Relaxed crystal structures

YBiTe3 (R-3m), relaxed in r2SCAN+rVV10:
{"group": "R-3m", "cell": {"a": 4.371, "c": 63.391}, "sites": [["Y", "6c", 0, 0, 0.1981], ["Bi", "6c", 0, 0, 0.3009], ["Te", "3a", 0, 0, 0], ["Te", "6c", 0, 0, 0.3928], ["Te", "6c", 0, 0, 0.1104], ["Te", "3b", 0, 0, 0.5]]}

ScAsTe3 (C2/m), relaxed in r2SCAN+rVV10:
{"group": "C2/m", "cell": {"a": 14.776, "b": 4.073, "c": 9.995, "beta": 96.41}, "sites": [["Sc", "4i", 0.1982, 0, 0.1366], ["As", "4i", 0.6149, 0, 0.4392], ["Te", "4i", 0.032, 0, 0.2879], ["Te", "4i", 0.771, 0, 0.3381], ["Te", "4i", 0.3752, 0, 0.0429]]}

LaSbTe3 (Pnma), relaxed in rev-vdW-DF2:
{"group": "Pnma", "cell": {"a": 8.91, "b": 4.541, "c": 15.779}, "sites": [["La", "4c", 0.409, 0.25, 0.8341], ["Sb", "4c", 0.1455, 0.25, 0.0572], ["Te", "4c", 0.3161, 0.25, 0.2132], ["Te", "4c", 0.1458, 0.25, 0.4936], ["Te", "4c", 0.0356, 0.25, 0.8619]]}

LuSbPo3 (Pnma), relaxed in r2SCAN+rVV10:
{"group": "Pnma", "cell": {"a": 11.166, "b": 4.359, "c": 15.04}, "sites": [["Lu", "4c", 0.1528, 0.25, 0.0318], ["Sb", "4c", 0.0552, 0.25, 0.6379], ["Po", "4c", 0.1659, 0.25, 0.4579], ["Po", "4c", 0.2912, 0.25, 0.2105], ["Po", "4c", 0.4892, 0.25, 0.6282]]}

ScAsTe3 (Pnma), relaxed in r2SCAN+rVV10:
{"group": "Pnma", "cell": {"a": 10.585, "b": 4.078, "c": 14.298}, "sites": [["Sc", "4c", 0.1508, 0.25, 0.0302], ["As", "4c", 0.0591, 0.25, 0.6313], ["Te", "4c", 0.1631, 0.25, 0.461], ["Te", "4c", 0.2999, 0.25, 0.2024], ["Te", "4c", 0.4878, 0.25, 0.6274]]}

BiScTe3 (Pnma), relaxed in r2SCAN+rVV10:
{"group": "Pnma", "cell": {"a": 10.571, "b": 4.25, "c": 14.665}, "sites": [["Sc", "4c", 0.1546, 0.25, 0.0358], ["Bi", "4c", 0.0398, 0.25, 0.648], ["Te", "4c", 0.1684, 0.25, 0.4661], ["Te", "4c", 0.2869, 0.25, 0.2117], ["Te", "4c", 0.4916, 0.25, 0.6194]]}

BiScTe3 (Pnma), relaxed in HSE06+D3:
{"group": "Pnma", "cell": {"a": 10.273, "b": 4.17, "c": 14.326}, "sites": [["Sc", "4c", 0.1576, 0.25, 0.0365], ["Bi", "4c", 0.0364, 0.25, 0.6516], ["Te", "4c", 0.1656, 0.25, 0.4651], ["Te", "4c", 0.2849, 0.25, 0.2162], ["Te", "4c", 0.4929, 0.25, 0.6208]]}

LuSbTe3 (R-3m), relaxed in r2SCAN+rVV10:
{"group": "R-3m", "cell": {"a": 4.265, "c": 62.878}, "sites": [["Lu", "6c", 0, 0, 0.1979], ["Sb", "6c", 0, 0, 0.3017], ["Te", "3a", 0, 0, 0], ["Te", "6c", 0, 0, 0.392], ["Te", "6c", 0, 0, 0.1106], ["Te", "3b", 0, 0, 0.5]]}

ScSbTe3 (R-3), relaxed in r2SCAN+D4:
{"group": "R-3", "cell": {"a": 7.447, "c": 20.43}, "sites": [["Sc", "6c", 0, 0, 0.1564], ["Sb", "6c", 0, 0, 0.3488], ["Te", "18f", 0.3146, 0.01, 0.2465]]}

ScSbTe3 (Fddd), relaxed in r2SCAN+rVV10:
{"group": "Fddd", "origin": 1, "cell": {"a": 12.006, "b": 8.592, "c": 25.445}, "sites": [["Sc", "16g", 0, 0, 0.0814], ["Sb", "16g", 0, 0, 0.2362], ["Te", "16f", 0, 0.2421, 0], ["Te", "32h", 0.0029, 0.2484, 0.1618]]}

BiScTe3 (C2/c), relaxed in r2SCAN+D4:
{"group": "C2/c", "cell": {"a": 8.678, "b": 12.309, "c": 13.494, "beta": 108.69}, "sites": [["Sc", "8f", 0.0812, 0.1277, 0.4137], ["Bi", "8f", 0.2398, 0.1306, 0.7283], ["Te", "8f", 0.089, 0.1149, 0.9277], ["Te", "8f", 0.0889, 0.368, 0.43], ["Te", "8f", 0.238, 0.1261, 0.2506]]}

ScSbTe3 (C2/c), relaxed in r2SCAN+rVV10:
{"group": "C2/c", "cell": {"a": 8.54, "b": 12.125, "c": 13.439, "beta": 108.51}, "sites": [["Sc", "8f", 0.0799, 0.1309, 0.4137], ["Sb", "8f", 0.2381, 0.1362, 0.7216], ["Te", "8f", 0.0865, 0.1167, 0.9244], ["Te", "8f", 0.0889, 0.3731, 0.4294], ["Te", "8f", 0.2455, 0.1298, 0.2527]]}
